Relaxed structures: Cmcm NiB(010) on Pnma NiSi(111)

9 cells of NiB(010) on 2 of NiSi(111), with [20-1] along [01-1]; the film is strained by +0.4% and −2.3% in the plane and +1.1% along its normal. The learned potential PET-MAD placed the film on the substrate, for up to three pairs of terminations. DFT then relaxed up to 6 Å on each side of the interface, with the rest of the substrate held and the rest of the film rigid, and the same atoms of each slab alone.

The interface (54 B, 94 Ni and 40 Si atoms), relaxed in r2SCAN+rVV10:
188
Lattice="-1.8169 6.2264 0 -10.3782 -6.2264 0 0 0 35.84" pbc="T T F"
Si -7.297 -3.519 6.958
Si -3.016 2.707 6.958
Si -9.075 -0.509 7.126
Si -2.977 -0.509 7.126
Si -11.414 0.235 7.138
Si -5.316 0.235 7.138
Ni -7.481 1.145 7.149
Ni -1.384 1.145 7.149
Ni -6.854 -1.359 7.399
Ni -2.573 4.868 7.399
Si -11.106 -2.794 7.529
Si -5.008 -2.794 7.529
Ni -8.95 -2.517 8.266
Ni -4.67 3.71 8.266
Ni -9.808 1.225 8.586
Ni -3.71 1.226 8.586
Si -7.549 1.576 9.33
Si -1.451 1.576 9.33
Ni -11.955 0.023 9.498
Ni -5.857 0.023 9.498
Si -7.253 -1.756 9.645
Si -2.973 4.47 9.645
Si -9.698 -0.771 9.68
Si -3.6 -0.771 9.68
Ni -11.099 -2.508 9.896
Ni -5.002 -2.508 9.896
Si -9.395 -4.035 10.043
Si -5.114 2.192 10.043
Ni -7.161 -3.737 10.816
Ni -2.88 2.489 10.816
Ni -8.01 0.007 11.051
Ni -1.912 0.007 11.051
Si -10.043 -5.916 11.778
Si -5.763 0.31 11.778
Ni -10.151 -1.217 11.989
Ni -4.054 -1.217 11.989
Si -5.462 -2.981 12.132
Si -1.182 3.246 12.132
Si -7.903 -1.977 12.192
Si -3.622 4.249 12.192
Ni -9.312 -3.74 12.335
Ni -5.031 2.486 12.335
Si -9.42 0.959 12.546
Si -3.322 0.959 12.546
Ni -1.087 1.267 13.229
Ni -7.172 1.245 13.277
Ni -1.894 5.014 13.519
Ni -6.2 -1.235 13.564
Si -9.998 -0.888 14.246
Si -3.997 -0.927 14.327
Ni -4.1 3.776 14.405
Ni -8.305 -2.465 14.486
Si -9.734 -4.222 14.581
Si -1.851 3.02 14.632
Si -6.07 -3.244 14.699
Si -5.468 1.952 14.657
Ni -9.324 1.23 14.835
Ni -3.234 1.26 14.839
Si -1.471 -0.212 14.958
Si -7.564 -0.274 15.101
Ni -11.429 0.044 15.821
Ni -10.525 -2.38 15.85
Ni -5.294 0.027 15.94
Ni -4.343 -2.556 16.057
Si -3.976 4.329 16.575
Si -8.281 -2.481 16.85
Ni -6.427 -3.826 16.919
Ni -2.178 2.725 16.918
Si -10.433 -4.453 16.988
Si -9.724 -0.526 17.235
Ni -1.523 0.166 17.21
Si -3.677 1.059 17.209
Ni -7.508 -0.084 17.34
Si -5.938 -1.702 17.446
Si -6.169 1.763 17.644
Si -1.74 4.847 17.8
Ni -8.388 -4.698 17.99
Ni -3.863 -1.024 18.014
Ni -10.187 -2.664 18.209
Ni -4.312 2.99 18.198
Ni -10.479 -4.997 19.434
Ni -6.126 -0.84 19.546
Ni -1.964 -0.831 19.529
Ni -10.192 -0.647 19.537
Ni -8.042 1.334 19.463
Ni -1.997 3.268 19.548
Ni -8.15 -2.777 19.561
Ni -4.035 1.073 19.602
Ni -6.148 3.276 19.607
B -8.357 -4.87 20.019
B -10.276 -2.887 20.135
B -4.046 -0.911 20.085
B -8.16 -0.745 20.089
B -6.068 1.25 20.111
B -3.999 3.31 20.138
B -1.834 5.392 20.069
B -6.237 -2.868 20.178
B -2.007 1.21 20.151
B -7.288 -3.924 21.095
B -9.224 -1.806 21.072
B -3.027 0.148 21.127
B -7.135 0.25 21.092
B -11.217 0.275 21.067
B -5.019 2.264 21.12
B -0.955 2.289 21.094
B -2.893 4.354 21.11
B -5.157 -1.85 21.16
Ni -9.305 -3.926 21.687
Ni -11.251 -1.827 21.685
Ni -7.207 -1.831 21.713
Ni -9.17 0.243 21.674
Ni -5.093 0.206 21.707
Ni -1.005 0.212 21.715
Ni -7.065 2.289 21.721
Ni -2.986 2.273 21.705
Ni -4.935 4.35 21.727
Ni -7.277 -3.929 23.21
Ni -5.165 -1.856 23.221
Ni -9.231 -1.843 23.208
Ni -11.181 0.233 23.211
Ni -7.132 0.226 23.205
Ni -3.056 0.211 23.216
Ni -5.018 2.284 23.218
Ni -0.95 2.303 23.208
Ni -2.9 4.365 23.214
B -9.303 -3.923 23.793
B -3.124 -1.86 23.804
B -11.258 -1.849 23.79
B -7.201 -1.848 23.796
B -9.157 0.228 23.787
B -5.094 0.217 23.794
B -1.021 0.22 23.794
B -7.054 2.295 23.798
B -2.984 2.293 23.795
B -10.351 -4.967 24.805
B -8.246 -2.892 24.805
B -10.207 -0.817 24.805
B -6.142 -0.817 24.805
B -2.077 -0.817 24.805
B -8.103 1.259 24.805
B -4.038 1.259 24.805
B -5.998 3.334 24.805
B -1.933 3.334 24.805
Ni -8.322 -4.967 25.375
Ni -10.283 -2.892 25.375
Ni -6.218 -2.892 25.375
Ni -8.178 -0.816 25.375
Ni -4.113 -0.816 25.375
Ni -6.074 1.259 25.375
Ni -2.009 1.259 25.375
Ni -3.97 3.335 25.375
Ni -1.865 5.41 25.375
Ni -10.355 -4.968 26.874
Ni -8.251 -2.893 26.874
Ni -10.211 -0.817 26.874
Ni -6.146 -0.817 26.874
Ni -2.081 -0.817 26.874
Ni -8.107 1.258 26.874
Ni -4.042 1.258 26.874
Ni -6.003 3.333 26.874
Ni -1.938 3.334 26.874
B -8.32 -4.967 27.486
B -10.28 -2.892 27.486
B -6.215 -2.892 27.486
B -8.176 -0.816 27.486
B -4.111 -0.816 27.486
B -6.071 1.259 27.486
B -2.006 1.259 27.486
B -3.967 3.335 27.486
B -1.863 5.41 27.486
B -7.268 -3.929 28.521
B -9.228 -1.854 28.521
B -5.163 -1.854 28.521
B -11.189 0.221 28.521
B -7.124 0.221 28.521
B -3.059 0.221 28.521
B -5.019 2.297 28.521
B -0.954 2.297 28.521
B -2.915 4.372 28.521
Ni -9.3 -3.93 28.948
Ni -11.26 -1.854 28.948
Ni -7.195 -1.854 28.948
Ni -3.13 -1.854 28.948
Ni -9.156 0.221 28.948
Ni -5.091 0.221 28.948
Ni -1.026 0.221 28.948
Ni -7.051 2.297 28.948
Ni -2.986 2.297 28.948

The strained slab of Cmcm NiB(010) alone (54 B and 54 Ni atoms), relaxed in r2SCAN+rVV10:
108
Lattice="-1.8169 6.2264 0 -10.3782 -6.2264 0 0 0 22.4" pbc="T T F"
Ni -10.344 -4.958 6.548
Ni -8.24 -2.883 6.548
Ni -10.201 -0.807 6.548
Ni -6.135 -0.807 6.548
Ni -2.071 -0.807 6.548
Ni -8.096 1.268 6.548
Ni -4.031 1.268 6.548
Ni -5.992 3.344 6.548
Ni -1.927 3.344 6.548
B -8.312 -4.958 6.954
B -10.272 -2.883 6.954
B -6.207 -2.883 6.954
B -8.168 -0.807 6.954
B -4.103 -0.807 6.954
B -6.064 1.268 6.954
B -1.999 1.268 6.954
B -3.959 3.344 6.954
B -1.855 5.419 6.954
B -7.26 -3.92 7.994
B -9.22 -1.845 7.994
B -5.155 -1.845 7.994
B -11.181 0.231 7.994
B -7.116 0.231 7.994
B -3.051 0.231 7.994
B -5.012 2.306 7.994
B -0.947 2.306 7.994
B -2.907 4.381 7.994
Ni -9.292 -3.92 8.624
Ni -11.253 -1.845 8.624
Ni -7.188 -1.845 8.624
Ni -3.123 -1.845 8.624
Ni -9.149 0.231 8.624
Ni -5.083 0.231 8.624
Ni -1.018 0.231 8.624
Ni -7.044 2.306 8.624
Ni -2.979 2.306 8.624
Ni -7.26 -3.92 10.111
Ni -9.22 -1.845 10.111
Ni -5.155 -1.845 10.111
Ni -11.181 0.23 10.111
Ni -7.116 0.231 10.111
Ni -3.051 0.231 10.111
Ni -5.011 2.306 10.111
Ni -0.946 2.306 10.111
Ni -2.907 4.381 10.111
B -9.293 -3.92 10.69
B -11.253 -1.845 10.69
B -7.188 -1.845 10.69
B -3.123 -1.845 10.69
B -9.149 0.231 10.69
B -5.084 0.231 10.69
B -1.019 0.231 10.69
B -7.044 2.306 10.69
B -2.979 2.306 10.69
B -10.344 -4.959 11.702
B -8.24 -2.883 11.702
B -10.2 -0.808 11.702
B -6.135 -0.808 11.702
B -2.07 -0.808 11.702
B -8.096 1.268 11.702
B -4.031 1.268 11.702
B -5.992 3.343 11.702
B -1.926 3.343 11.702
Ni -8.315 -4.958 12.272
Ni -10.276 -2.883 12.272
Ni -6.211 -2.883 12.272
Ni -8.171 -0.808 12.272
Ni -4.106 -0.808 12.272
Ni -6.067 1.268 12.272
Ni -2.002 1.268 12.272
Ni -3.963 3.343 12.272
Ni -1.858 5.419 12.272
Ni -10.348 -4.96 13.771
Ni -8.244 -2.884 13.771
Ni -10.204 -0.809 13.771
Ni -6.139 -0.809 13.771
Ni -2.074 -0.809 13.771
Ni -8.1 1.267 13.771
Ni -4.035 1.267 13.771
Ni -5.996 3.342 13.771
Ni -1.931 3.342 13.771
B -8.313 -4.958 14.384
B -10.273 -2.883 14.384
B -6.208 -2.883 14.384
B -8.169 -0.807 14.384
B -4.104 -0.807 14.384
B -6.064 1.268 14.384
B -1.999 1.268 14.384
B -3.96 3.344 14.384
B -1.856 5.419 14.384
B -7.261 -3.921 15.419
B -9.221 -1.845 15.419
B -5.156 -1.845 15.419
B -11.182 0.23 15.419
B -7.117 0.23 15.419
B -3.052 0.23 15.419
B -5.013 2.306 15.419
B -0.948 2.306 15.419
B -2.908 4.381 15.419
Ni -9.293 -3.921 15.846
Ni -11.253 -1.845 15.846
Ni -7.188 -1.845 15.846
Ni -3.123 -1.845 15.846
Ni -9.149 0.23 15.846
Ni -5.084 0.23 15.846
Ni -1.019 0.23 15.846
Ni -7.045 2.305 15.846
Ni -2.979 2.305 15.846

The interface (54 B, 94 Ni and 40 Si atoms), relaxed in r2SCAN+rVV10:
188
Lattice="-1.8169 6.2264 0 -10.3782 -6.2264 0 0 0 35.84" pbc="T T F"
Ni -9.456 0.942 6.861
Ni -3.358 0.942 6.861
Si -7.289 1.406 7.151
Si -1.191 1.406 7.151
Si -9.49 -1.181 7.337
Si -3.392 -1.181 7.337
Si -7.159 -1.802 7.48
Ni -11.68 -0.158 7.47
Ni -5.582 -0.158 7.47
Si -2.879 4.424 7.48
Ni -11.074 -2.674 7.732
Ni -4.977 -2.674 7.732
Si -9.272 -4.088 7.807
Si -4.991 2.139 7.807
Ni -7.065 -3.776 8.668
Ni -2.784 2.45 8.668
Ni -7.956 -0.041 8.878
Ni -1.859 -0.041 8.878
Si -10.022 -5.918 9.629
Si -5.741 0.308 9.629
Ni -10.119 -1.226 9.775
Ni -4.021 -1.226 9.775
Si -5.419 -2.979 9.987
Si -7.876 -2.02 9.991
Si -1.138 3.247 9.987
Si -3.595 4.207 9.991
Ni -9.286 -3.768 10.159
Ni -5.005 2.459 10.159
Si -9.393 0.918 10.349
Si -3.295 0.918 10.349
Ni -7.161 1.245 11.103
Ni -1.063 1.245 11.103
Ni -6.186 -1.236 11.366
Ni -1.905 4.991 11.366
Si -10.043 -0.939 12.074
Si -3.946 -0.939 12.074
Ni -8.334 -2.466 12.285
Ni -4.054 3.76 12.285
Si -9.743 -4.23 12.428
Si -5.462 1.997 12.428
Si -6.086 -3.226 12.487
Si -1.805 3 12.487
Ni -9.312 1.237 12.63
Ni -3.214 1.237 12.63
Si -7.603 -0.291 12.842
Si -1.505 -0.291 12.842
Ni -5.365 -0.001 13.534
Ni -11.453 -0.001 13.599
Ni -4.373 -2.458 13.821
Ni -10.48 -2.479 13.88
Si -3.918 4.108 14.543
Si -8.253 -2.163 14.606
Ni -2.227 2.535 14.738
Ni -6.546 -3.693 14.775
Si -3.651 0.768 14.858
Si -6.107 1.761 14.901
Si -10.37 -4.487 15.005
Si -9.753 0.73 14.953
Ni -7.506 0.028 15.086
Ni -1.407 -0.007 15.167
Si -5.789 -1.516 15.284
Si -1.481 4.695 15.464
Ni -3.507 -1.18 16.095
Ni -4.437 2.576 16.11
Ni -9.588 -1.209 16.214
Ni -8.642 -3.763 16.334
Si -2.148 2.72 17.02
Si -6.424 -3.323 17.116
Ni -6.475 1.458 17.192
Si -4.321 0.571 17.29
Ni -0.415 1.19 17.263
Si -7.966 -0.125 17.358
Ni -5.773 -1.074 17.471
Si -1.848 -0.534 17.597
Si -10.148 -2.927 17.777
Si -10.378 0.57 17.77
Ni -1.462 4.862 17.776
Si -5.8 3.589 17.859
Ni -7.997 -2.172 18.227
Ni -3.81 2.387 18.394
Ni -1.513 2.273 19.511
Ni -10.049 -5.951 19.63
Ni -3.706 0.046 19.567
Ni -7.817 0.151 19.642
Ni -3.589 4.51 19.577
Ni -7.926 -4.176 19.657
Ni -5.792 -2.083 19.681
Ni -9.97 -1.919 19.74
Ni -5.859 2.147 19.702
B -9.974 -3.978 20.249
B -7.871 -1.98 20.196
B -3.796 -2.002 20.171
B -5.758 0.068 20.19
B -1.722 0.212 20.219
B -1.596 4.369 20.168
B -9.843 0.122 20.251
B -7.767 2.17 20.313
B -3.666 2.202 20.267
B -2.61 3.281 21.138
B -8.923 -2.995 21.235
B -10.931 -0.859 21.229
B -6.814 -0.942 21.178
B -2.777 -0.901 21.204
B -4.721 1.13 21.172
B -0.69 1.22 21.202
B -8.792 1.133 21.262
B -6.667 3.227 21.268
Ni -9.023 -5.046 21.839
Ni -10.994 -2.963 21.802
Ni -6.915 -2.98 21.836
Ni -8.852 -0.924 21.821
Ni -4.786 -0.907 21.809
Ni -6.737 1.127 21.831
Ni -2.705 1.17 21.8
Ni -4.64 3.262 21.808
Ni -2.567 5.329 21.795
Ni -8.947 -2.98 23.329
Ni -10.905 -0.907 23.321
Ni -6.826 -0.914 23.324
Ni -2.765 -0.899 23.321
Ni -8.788 1.159 23.331
Ni -4.72 1.166 23.326
Ni -0.679 1.179 23.316
Ni -6.682 3.241 23.328
Ni -2.623 3.249 23.318
B -9.015 -5.056 23.908
B -10.977 -2.977 23.902
B -6.907 -2.983 23.911
B -8.865 -0.909 23.907
B -4.799 -0.909 23.902
B -6.755 1.162 23.908
B -2.698 1.174 23.907
B -4.652 3.245 23.903
B -2.554 5.325 23.9
B -7.957 -4.02 24.916
B -9.917 -1.944 24.916
B -5.852 -1.944 24.916
B -11.878 0.131 24.916
B -7.813 0.131 24.916
B -3.748 0.131 24.916
B -5.708 2.207 24.916
B -1.643 2.207 24.916
B -3.604 4.282 24.916
Ni -9.993 -4.02 25.486
Ni -7.888 -1.944 25.486
Ni -3.823 -1.944 25.486
Ni -9.849 0.131 25.486
Ni -5.784 0.131 25.486
Ni -1.719 0.131 25.486
Ni -7.745 2.207 25.486
Ni -3.679 2.207 25.486
Ni -1.575 4.282 25.486
Ni -7.961 -4.021 26.985
Ni -9.921 -1.945 26.985
Ni -5.856 -1.945 26.985
Ni -11.882 0.13 26.985
Ni -7.817 0.13 26.985
Ni -3.752 0.13 26.985
Ni -5.713 2.206 26.985
Ni -1.648 2.206 26.985
Ni -3.608 4.281 26.985
B -9.99 -4.019 27.598
B -7.886 -1.944 27.598
B -3.821 -1.944 27.598
B -9.846 0.131 27.598
B -5.781 0.131 27.598
B -1.716 0.131 27.598
B -7.742 2.207 27.598
B -3.677 2.207 27.598
B -1.573 4.282 27.598
B -8.938 -2.982 28.632
B -10.899 -0.907 28.632
B -6.834 -0.906 28.632
B -2.769 -0.907 28.632
B -8.795 1.169 28.632
B -4.729 1.169 28.632
B -0.664 1.169 28.632
B -6.69 3.244 28.632
B -2.625 3.244 28.632
Ni -9.01 -5.058 29.059
Ni -10.97 -2.982 29.059
Ni -6.905 -2.982 29.059
Ni -8.866 -0.907 29.059
Ni -4.801 -0.907 29.059
Ni -6.761 1.169 29.059
Ni -2.696 1.169 29.059
Ni -4.657 3.244 29.059
Ni -2.553 5.32 29.059

The interface (54 B, 94 Ni and 40 Si atoms), relaxed in r2SCAN+rVV10:
188
Lattice="-1.8169 6.2264 0 -10.3782 -6.2264 0 0 0 35.84" pbc="T T F"
Ni -8.777 -2.72 6.736
Ni -4.497 3.507 6.736
Ni -9.526 1.095 7.133
Ni -3.429 1.095 7.133
Si -7.372 1.474 7.496
Si -1.274 1.474 7.496
Si -9.616 -0.974 7.796
Si -3.518 -0.974 7.796
Si -7.139 -1.815 7.85
Ni -11.773 -0.115 7.864
Ni -5.676 -0.114 7.864
Si -2.858 4.412 7.85
Ni -11.08 -2.628 8.152
Ni -4.982 -2.628 8.152
Si -9.352 -4.158 8.288
Si -5.072 2.069 8.288
Ni -7.066 -3.778 9.088
Ni -2.785 2.448 9.088
Ni -7.985 -0.042 9.217
Ni -1.888 -0.042 9.217
Si -10.041 -5.943 10.054
Si -5.761 0.284 10.054
Ni -10.118 -1.222 10.192
Ni -4.02 -1.222 10.192
Si -5.418 -2.979 10.389
Si -7.874 -2.006 10.382
Si -1.138 3.248 10.389
Si -3.593 4.221 10.382
Ni -9.283 -3.766 10.562
Ni -5.003 2.46 10.562
Si -9.387 0.916 10.752
Si -3.289 0.916 10.752
Ni -7.167 1.246 11.508
Ni -1.069 1.246 11.508
Ni -6.188 -1.239 11.776
Ni -1.907 4.987 11.776
Si -10.043 -0.939 12.481
Si -3.946 -0.939 12.481
Ni -8.334 -2.466 12.692
Ni -4.054 3.76 12.692
Si -9.743 -4.23 12.835
Si -5.462 1.997 12.835
Si -6.086 -3.226 12.895
Si -1.805 3 12.895
Ni -9.312 1.237 13.038
Ni -3.214 1.237 13.038
Si -1.523 -0.307 13.233
Si -7.607 -0.291 13.27
Ni -11.46 0.016 13.937
Ni -5.353 0.008 13.987
Ni -10.484 -2.461 14.216
Ni -4.383 -2.469 14.246
Si -8.238 -2.126 14.974
Si -3.949 4.034 14.994
Ni -6.526 -3.679 15.171
Si -10.356 -4.448 15.348
Si -9.768 0.798 15.294
Si -3.652 0.767 15.325
Ni -2.217 2.527 15.272
Si -6.101 1.764 15.387
Ni -1.407 0.042 15.468
Ni -7.524 0.012 15.557
Si -1.525 4.715 15.662
Si -5.811 -1.542 15.762
Ni -3.554 -1.216 16.489
Ni -9.636 -1.137 16.491
Ni -8.679 -3.632 16.67
Ni -4.344 2.491 16.741
Si -6.575 -3.418 17.595
Ni -6.512 1.257 17.595
Ni -0.475 1.46 17.593
Si -1.858 -0.418 17.684
Si -2.221 3.007 17.709
Si -10.43 0.688 17.815
Ni -1.535 5.233 17.783
Ni -5.754 -1.272 17.988
Si -7.97 -0.405 17.959
Si -4.232 0.551 17.971
Si -5.92 3.345 18.068
Si -10.14 -2.589 18.182
Ni -7.533 -2.027 19.681
Ni -3.454 2.31 19.662
Ni -9.615 -4.316 19.786
Ni -1.305 0.002 19.804
Ni -9.462 0.167 19.816
Ni -7.484 2.205 19.765
Ni -3.51 -1.929 19.947
Ni -5.499 0.251 19.854
Ni -1.385 4.142 19.896
B -9.638 -2.108 20.24
B -5.567 -1.909 20.334
B -3.442 0.165 20.272
B -1.335 2.097 20.311
B -7.651 -4.078 20.424
B -11.526 -0.029 20.421
B -7.498 0.071 20.383
B -5.458 2.257 20.405
B -3.329 4.253 20.464
B -10.655 -3.103 21.326
B -6.609 -3 21.344
B -8.558 -1.031 21.298
B -2.416 1.138 21.261
B -8.694 -5.164 21.414
B -4.525 -0.868 21.369
B -6.492 1.181 21.379
B -4.364 3.21 21.412
B -2.242 5.243 21.437
Ni -8.659 -3.047 21.938
Ni -6.549 -0.956 21.944
Ni -10.547 -1.025 21.954
Ni -2.494 -0.902 21.988
Ni -8.492 1.093 21.968
Ni -0.38 1.104 21.961
Ni -4.418 1.154 21.96
Ni -6.433 3.237 21.978
Ni -2.322 3.151 21.982
Ni -8.713 -5.123 23.474
Ni -10.67 -3.059 23.474
Ni -6.627 -3.03 23.462
Ni -8.558 -0.977 23.467
Ni -4.523 -0.931 23.474
Ni -6.469 1.123 23.463
Ni -2.402 1.126 23.475
Ni -4.368 3.199 23.479
Ni -2.247 5.262 23.477
B -10.593 -0.974 24.05
B -8.645 -3.038 24.052
B -6.544 -0.955 24.054
B -2.481 -0.95 24.054
B -8.498 1.114 24.056
B -4.439 1.125 24.052
B -0.371 1.111 24.053
B -6.407 3.2 24.055
B -2.329 3.188 24.057
B -9.697 -4.073 25.064
B -7.592 -1.998 25.064
B -3.527 -1.998 25.064
B -9.553 0.078 25.064
B -5.488 0.077 25.064
B -1.423 0.078 25.064
B -7.449 2.153 25.064
B -3.384 2.153 25.064
B -1.279 4.228 25.064
Ni -7.668 -4.073 25.634
Ni -9.629 -1.998 25.634
Ni -5.564 -1.998 25.634
Ni -11.589 0.078 25.634
Ni -7.524 0.078 25.634
Ni -3.459 0.078 25.634
Ni -5.42 2.153 25.634
Ni -1.355 2.153 25.634
Ni -3.315 4.229 25.634
Ni -9.701 -4.074 27.133
Ni -7.597 -1.999 27.133
Ni -3.532 -1.999 27.133
Ni -9.557 0.077 27.133
Ni -5.492 0.077 27.133
Ni -1.427 0.077 27.133
Ni -7.453 2.152 27.133
Ni -3.388 2.152 27.133
Ni -1.284 4.228 27.133
B -7.665 -4.073 27.746
B -9.626 -1.998 27.746
B -5.561 -1.998 27.746
B -11.587 0.078 27.746
B -7.522 0.078 27.746
B -3.457 0.078 27.746
B -5.417 2.153 27.746
B -1.352 2.153 27.746
B -3.313 4.229 27.746
B -8.718 -5.111 28.78
B -10.679 -3.035 28.78
B -6.614 -3.035 28.78
B -8.574 -0.96 28.78
B -4.509 -0.96 28.78
B -6.47 1.115 28.78
B -2.405 1.115 28.78
B -4.365 3.191 28.78
B -2.261 5.266 28.78
Ni -8.646 -3.036 29.208
Ni -10.606 -0.96 29.208
Ni -6.541 -0.96 29.208
Ni -2.476 -0.96 29.208
Ni -8.502 1.115 29.208
Ni -4.437 1.115 29.208
Ni -0.372 1.115 29.208
Ni -6.397 3.191 29.208
Ni -2.332 3.191 29.208
